Relaxed structures: Fm-3m NaCl(110) on P-4m2 Ga2AsP(112) [zincblende (110)]

2 cells of NaCl(110) on 1 of Ga2AsP(112), with [001] along [1-10]; the film is strained by −0.1% and −0.3% in the plane and +0.3% along its normal. The learned potential PET-MAD placed the film on the substrate, for up to three pairs of terminations. DFT then relaxed up to 6 Å on each side of the interface, with the rest of the substrate held and the rest of the film rigid, and the same atoms of each slab alone.

The interface (12 As, 20 Cl, 24 Ga, 20 Na and 12 P atoms), relaxed in r2SCAN+rVV10:
88
Lattice="5.5327 0 0 0 7.8446 0 0 0 56" pbc="T T F"
As 2.957 5.832 7.138
P 2.917 1.844 7.26
Ga 1.821 3.817 7.814
Ga 1.735 7.78 7.851
Ga 4.163 1.84 9.279
Ga 4.126 5.849 9.316
As 5.525 3.853 9.369
P 5.53 7.756 9.408
As 2.796 1.891 11.323
P 2.787 5.8 11.316
Ga 1.411 7.736 11.329
Ga 1.387 3.877 11.375
Ga 4.15 1.915 13.329
P 0 3.842 13.294
Ga 4.15 5.769 13.26
As 0 7.764 13.294
Ga 1.383 3.817 15.221
P 2.766 1.891 15.256
As 2.766 5.813 15.256
Ga 1.383 7.809 15.29
Ga 4.15 1.866 17.182
As 0 3.862 17.217
P 0 7.784 17.217
Ga 4.15 5.858 17.251
Ga 1.383 7.76 19.143
As 2.766 1.911 19.178
Ga 1.383 3.907 19.212
P 2.766 5.833 19.178
P 0 3.882 21.139
Ga 4.15 5.809 21.105
As 0 7.804 21.139
Ga 4.15 1.956 21.173
Ga 1.383 0.004 23.134
P 2.766 1.931 23.1
Ga 1.383 3.858 23.066
As 2.766 5.853 23.1
Ga 4.148 1.898 25.023
As 0.011 3.885 25.065
Ga 4.163 5.882 25.082
P 0 7.817 25.059
As 2.735 1.924 27.011
P 2.743 5.859 26.993
Ga 1.349 7.77 27.014
Ga 1.372 3.936 27.089
Ga 4.388 1.955 28.749
Ga 4.306 5.831 28.728
P 0.101 3.921 29.053
As 0.158 7.786 29.109
Cl 3.386 1.956 31.09
Cl 3.343 5.821 31.082
Na 0.709 1.969 31.264
Na 0.67 5.806 31.273
Na 3.426 3.888 33.092
Na 3.424 7.809 33.052
Cl 0.654 3.885 33.201
Cl 0.653 7.811 33.169
Na 0.649 1.917 35.131
Cl 3.415 1.92 35.073
Na 0.652 5.856 35.13
Cl 3.418 5.853 35.071
Cl 0.649 3.886 37.077
Na 3.416 3.886 37.077
Cl 0.649 7.809 37.077
Na 3.416 7.809 37.077
Na 0.649 1.925 39.045
Cl 3.416 1.925 39.045
Na 0.649 5.848 39.045
Cl 3.416 5.848 39.045
Cl 0.649 3.886 41.013
Na 3.416 3.886 41.013
Cl 0.649 7.809 41.013
Na 3.416 7.809 41.013
Na 0.649 1.925 42.98
Cl 3.416 1.925 42.98
Na 0.649 5.848 42.98
Cl 3.416 5.848 42.98
Na 3.414 3.887 44.917
Na 3.414 7.809 44.917
Cl 0.65 3.886 44.964
Cl 0.65 7.808 44.964
Cl 3.418 1.926 46.891
Cl 3.418 5.848 46.891
Na 0.654 1.928 46.986
Na 0.654 5.851 46.986
Na 3.417 3.885 48.707
Na 3.417 7.807 48.707
Cl 0.652 3.887 48.909
Cl 0.652 7.809 48.909

The strained slab of Fm-3m NaCl(110) alone (20 Cl and 20 Na atoms), relaxed in r2SCAN+rVV10:
40
Lattice="5.5327 0 0 0 7.8446 0 0 0 32" pbc="T T F"
Cl 3.401 1.922 7.121
Cl 3.417 5.845 7.118
Na 0.627 1.922 7.318
Na 0.651 5.844 7.316
Na 3.407 3.887 9.036
Na 3.412 7.807 9.036
Cl 0.641 3.886 9.139
Cl 0.643 7.807 9.139
Na 0.645 1.925 11.112
Cl 3.41 1.923 11.069
Na 0.644 5.846 11.115
Cl 3.409 5.845 11.068
Cl 0.644 3.885 13.05
Na 3.411 3.885 13.05
Cl 0.644 7.807 13.05
Na 3.411 7.807 13.05
Na 0.644 1.923 15.018
Cl 3.411 1.923 15.018
Na 0.644 5.846 15.018
Cl 3.411 5.846 15.018
Cl 0.644 3.885 16.985
Na 3.411 3.885 16.985
Cl 0.644 7.807 16.985
Na 3.411 7.807 16.985
Na 0.644 1.923 18.953
Cl 3.411 1.923 18.953
Na 0.644 5.846 18.953
Cl 3.411 5.846 18.953
Cl 0.645 3.884 20.937
Na 3.409 3.885 20.89
Cl 0.645 7.806 20.937
Na 3.409 7.808 20.89
Cl 3.413 1.924 22.864
Cl 3.413 5.846 22.864
Na 0.649 1.926 22.959
Na 0.649 5.849 22.959
Na 3.411 3.883 24.68
Na 3.411 7.805 24.68
Cl 0.647 3.885 24.882
Cl 0.647 7.807 24.882
